Relaxed surfaces of Hf3Os2Au2 (P4/mmm)

Miller indices refer to the conventional cell with roughly a = 3.3 Å, c = 22.3 Å. A slab's termination, or an adsorbate's site, needn't be the most stable one. Unless it was free, the lattice is the bulk crystal's, which may come from another functional.

A (001) slab (4 Au, 6 Hf and 4 Os atoms, net moment 0.3 μB), relaxed in r2SCAN with the first 7 atoms held:
14
Lattice="3.3087 0 0 0 3.3087 0 0 0 35.8998" pbc="T T F"
Au 0 0 6.139
Hf 1.654 1.654 7.814
Au 0 0 9.441
Au 1.654 1.654 11.097
Hf 0 0 12.712
Os 1.654 1.654 14.289
Hf 0 0 15.932
Os 1.654 1.654 17.508
Hf 0 0 19.128
Os 1.654 1.654 20.726
Hf 0 0 22.333
Os 1.654 1.654 23.959
Hf 0 0 25.595
Au 1.654 1.654 27.3

A (001) slab with H added as an adsorbate (16 Au, 1 H, 24 Hf and 16 Os atoms, net moment 1.3 μB), relaxed in r2SCAN with the first 28 atoms held:
57
Lattice="6.6174 0 0 0 6.6174 0 0 0 35.8998" pbc="T T F"
Au 0 0 6.139
Au 3.309 0 6.139
Au 0 3.309 6.139
Au 3.309 3.309 6.139
Hf 1.654 1.654 7.814
Hf 4.963 1.654 7.814
Hf 1.654 4.963 7.814
Hf 4.963 4.963 7.814
Au 0 0 9.441
Au 3.309 0 9.441
Au 0 3.309 9.441
Au 3.309 3.309 9.441
Au 1.654 1.654 11.097
Au 4.963 1.654 11.097
Au 1.654 4.963 11.097
Au 4.963 4.963 11.097
Hf 0 0 12.712
Hf 3.309 0 12.712
Hf 0 3.309 12.712
Hf 3.309 3.309 12.712
Os 1.654 1.654 14.289
Os 4.963 1.654 14.289
Os 1.654 4.963 14.289
Os 4.963 4.963 14.289
Hf 0 0 15.932
Hf 3.309 0 15.932
Hf 0 3.309 15.932
Hf 3.309 3.309 15.932
Os 1.654 1.654 17.51
Os 4.963 1.654 17.51
Os 1.654 4.963 17.512
Os 4.963 4.963 17.512
Hf 0 0 19.134
Hf 3.309 0.001 19.131
Hf 0 3.308 19.134
Hf 3.309 3.308 19.131
Os 1.652 1.654 20.73
Os 4.965 1.654 20.73
Os 1.654 4.963 20.733
Os 4.963 4.963 20.733
Hf 0 3.312 22.347
Hf 3.309 3.311 22.333
Hf 0 6.614 22.347
Hf 3.309 6.615 22.333
Os 1.643 1.654 23.951
Os 4.974 1.654 23.951
Os 1.644 4.963 23.983
Os 4.973 4.963 23.983
Hf 0 0.012 25.636
Hf 3.309 0.041 25.561
Hf 0 3.297 25.636
Hf 3.309 3.267 25.561
Au 1.674 1.654 27.329
Au 4.944 1.654 27.329
Au 1.881 4.963 27.309
Au 4.737 4.963 27.309
H 0 4.963 27.405

A (001) slab with H added as an adsorbate (16 Au, 1 H, 24 Hf and 16 Os atoms, net moment 1.2 μB), relaxed in r2SCAN with the first 28 atoms held:
57
Lattice="6.6174 0 0 0 6.6174 0 0 0 35.8998" pbc="T T F"
Au 1.654 1.654 6.115
Au 4.963 1.654 6.115
Au 1.654 4.963 6.115
Au 4.963 4.963 6.115
Hf 0 0 7.821
Hf 3.309 0 7.821
Hf 0 3.309 7.821
Hf 3.309 3.309 7.821
Os 1.654 1.654 9.454
Os 4.963 1.654 9.454
Os 1.654 4.963 9.454
Os 4.963 4.963 9.454
Hf 0 0 11.086
Hf 3.309 0 11.086
Hf 0 3.309 11.086
Hf 3.309 3.309 11.086
Os 1.654 1.654 12.668
Os 4.963 1.654 12.668
Os 1.654 4.963 12.668
Os 4.963 4.963 12.668
Hf 0 0 14.276
Hf 3.309 0 14.276
Hf 0 3.309 14.276
Hf 3.309 3.309 14.276
Os 1.654 1.654 15.885
Os 4.963 1.654 15.885
Os 1.654 4.963 15.885
Os 4.963 4.963 15.885
Hf 0.001 0 17.471
Hf 3.308 0 17.471
Hf 0.001 3.309 17.471
Hf 3.308 3.309 17.471
Os 1.654 1.654 19.112
Os 4.963 1.655 19.111
Os 1.654 4.963 19.112
Os 4.963 4.962 19.111
Hf 3.32 0 20.697
Hf 6.606 0 20.697
Hf 3.314 3.309 20.698
Hf 6.612 3.309 20.698
Au 1.654 1.643 22.251
Au 4.963 1.665 22.322
Au 1.654 4.975 22.251
Au 4.963 4.952 22.322
Au 0.043 0 23.961
Au 3.266 0 23.961
Au 0.08 3.309 23.95
Au 3.229 3.309 23.95
Hf 4.963 1.682 25.475
Hf 4.963 4.936 25.475
Hf 1.654 1.639 25.668
Hf 1.654 4.978 25.668
H 1.654 0 27.236
Au 3.379 3.309 27.236
Au 6.547 3.309 27.236
Au 3.578 0 27.278
Au 6.348 0 27.278
